Relaxed structures: MgMoO4

In MgMoO4, one Mg atom in 4 was replaced by Si or P. All runs used one cell of 24 atoms, in which the atoms and the lattice relaxed.

MgMoO4 (P2/c), relaxed in HSE12:
{"group": "P2/c", "cell": {"a": 4.681, "b": 5.681, "c": 4.859, "beta": 90.16}, "sites": [["Mg", "2e", 0, 0.18, 0.75], ["Mo", "2f", 0.5, 0.3113, 0.25], ["O", "4g", 0.2458, 0.124, 0.0991], ["O", "4g", 0.2854, 0.3935, 0.5575]]}

Si substituting for Mg in MgMoO4 (P2/c), 1 in 4, spin-polarized, relaxed in PBEsol (doubtful):
24
Lattice="-4.555 0 -4.9011 4.5507 0 -4.8919 4.5528 -5.5745 0.0046" pbc="T T T"
Mo 2.273 -3.771 -8.567
Mg -0.042 -0.941 -8.508
O 3.267 -2.169 -7.67
O 3.545 -4.865 -7.623
O 1.229 -3.323 -7.086
O 1.037 -0.545 -6.788
Si 4.55 -4.659 -6.116
Mo 2.294 -1.739 -6.14
O -1.042 -0.545 -5.454
O 3.414 -3.547 -5.328
O 3.445 -0.664 -5.323
O -1.234 -3.323 -5.155
O 5.555 -4.865 -4.61
O 1.353 -2.267 -4.61
O 5.833 -2.169 -4.562
O 1.071 -4.933 -4.444
Mo 2.275 -3.873 -3.67
Mg 0.037 -0.941 -3.733
O 3.478 -4.933 -2.897
O 3.197 -2.267 -2.73
O 1.135 -3.547 -2.012
O 1.105 -0.664 -2.018
Mg 4.552 -4.604 -1.22
Mo 2.256 -1.739 -1.2

Si substituting for Mg in MgMoO4 (P2/c), 1 in 4, spin-polarized, relaxed in r2SCAN:
24
Lattice="-4.567 0 -4.9046 4.5643 0 -4.8969 4.5656 -5.593 0.0038" pbc="T T T"
Mo 2.281 -3.805 -8.574
Mg -0.035 -0.922 -8.514
O 3.293 -2.163 -7.657
O 3.579 -4.897 -7.601
O 1.244 -3.351 -7.103
O 1.063 -0.584 -6.808
Si 4.564 -4.627 -6.122
Mo 2.309 -1.737 -6.144
O 3.429 -3.573 -5.355
O -1.066 -0.584 -5.444
O 3.451 -0.675 -5.318
O -1.247 -3.351 -5.149
O 5.549 -4.897 -4.643
O 1.353 -2.256 -4.626
O 5.835 -2.163 -4.587
O 1.069 -4.932 -4.475
Mo 2.282 -3.895 -3.674
Mg 0.031 -0.922 -3.738
O 3.495 -4.932 -2.872
O 3.21 -2.256 -2.721
O 1.135 -3.573 -1.993
O 1.113 -0.675 -2.029
Mg 4.565 -4.609 -1.221
Mo 2.255 -1.737 -1.203

P substituting for Mg in MgMoO4 (P2/c), 1 in 4, spin-polarized, relaxed in HSE06:
24
Lattice="-4.6125 0 -4.8719 4.6473 0 -4.8966 4.6299 -5.8476 -0.0123" pbc="T T T"
Mo 2.345 -3.737 -8.554
Mg -0.034 -0.936 -8.486
O 3.432 -2.332 -7.662
O 3.87 -5.134 -7.267
O 1.276 -0.893 -6.989
O 1.381 -3.604 -6.911
P 4.652 -4.459 -6.118
Mo 2.354 -1.888 -6.139
O -1.337 -3.604 -5.3
O 3.562 -3.622 -5.337
O 3.505 -0.776 -5.348
O -1.232 -0.893 -5.222
O 5.434 -5.134 -4.968
O 1.416 -2.332 -4.596
O 5.871 -2.332 -4.573
O 1.103 -5.047 -4.414
Mo 2.328 -4.013 -3.669
Mg 0.077 -0.936 -3.724
O 3.553 -5.047 -2.925
O 3.24 -2.332 -2.743
O 1.094 -3.622 -2.002
O 1.151 -0.776 -1.991
Mg 4.634 -4.83 -1.233
Mo 2.302 -1.888 -1.199

P substituting for Mg in MgMoO4 (P2/c), 1 in 4, spin-polarized, relaxed in r2SCAN:
24
Lattice="-4.6208 0 -4.8924 4.6402 0 -4.9025 4.6305 -5.8312 -0.0051" pbc="T T T"
Mo 2.332 -3.714 -8.573
Mg -0.064 -0.918 -8.506
O 3.446 -2.324 -7.688
O 3.853 -5.123 -7.281
O 1.258 -0.878 -7.023
O 1.361 -3.613 -6.925
Mo 2.344 -1.882 -6.161
P 4.643 -4.456 -6.127
O 3.496 -0.754 -5.352
O -1.337 -3.613 -5.319
O 3.553 -3.611 -5.348
O -1.234 -0.878 -5.221
O 5.433 -5.123 -4.973
O 1.4 -2.321 -4.599
O 5.839 -2.324 -4.566
O 1.084 -5.047 -4.422
Mo 2.323 -4.004 -3.676
Mg 0.088 -0.918 -3.737
O 3.561 -5.047 -2.929
O 3.245 -2.321 -2.752
O 1.092 -3.611 -2.003
O 1.149 -0.754 -1.999
Mg 4.633 -4.862 -1.229
Mo 2.301 -1.882 -1.19

P substituting for Mg in MgMoO4 (P2/c), 1 in 4, spin-polarized, relaxed in HSE12:
24
Lattice="-4.5999 0 -4.8595 4.6368 0 -4.8862 4.6183 -5.8276 -0.0134" pbc="T T T"
Mo 2.341 -3.735 -8.534
Mg -0.028 -0.937 -8.47
O 3.421 -2.325 -7.643
O 3.86 -5.116 -7.252
O 1.275 -0.885 -6.972
O 1.378 -3.589 -6.895
P 4.641 -4.444 -6.104
Mo 2.347 -1.879 -6.125
O -1.332 -3.589 -5.287
O 3.555 -3.611 -5.324
O 3.497 -0.773 -5.336
O -1.228 -0.885 -5.21
O 5.423 -5.116 -4.957
O 1.412 -2.324 -4.586
O 5.862 -2.325 -4.565
O 1.101 -5.032 -4.404
Mo 2.323 -4.002 -3.661
Mg 0.074 -0.937 -3.712
O 3.545 -5.032 -2.919
O 3.234 -2.324 -2.736
O 1.091 -3.611 -1.998
O 1.149 -0.773 -1.986
Mg 4.623 -4.813 -1.232
Mo 2.299 -1.879 -1.197
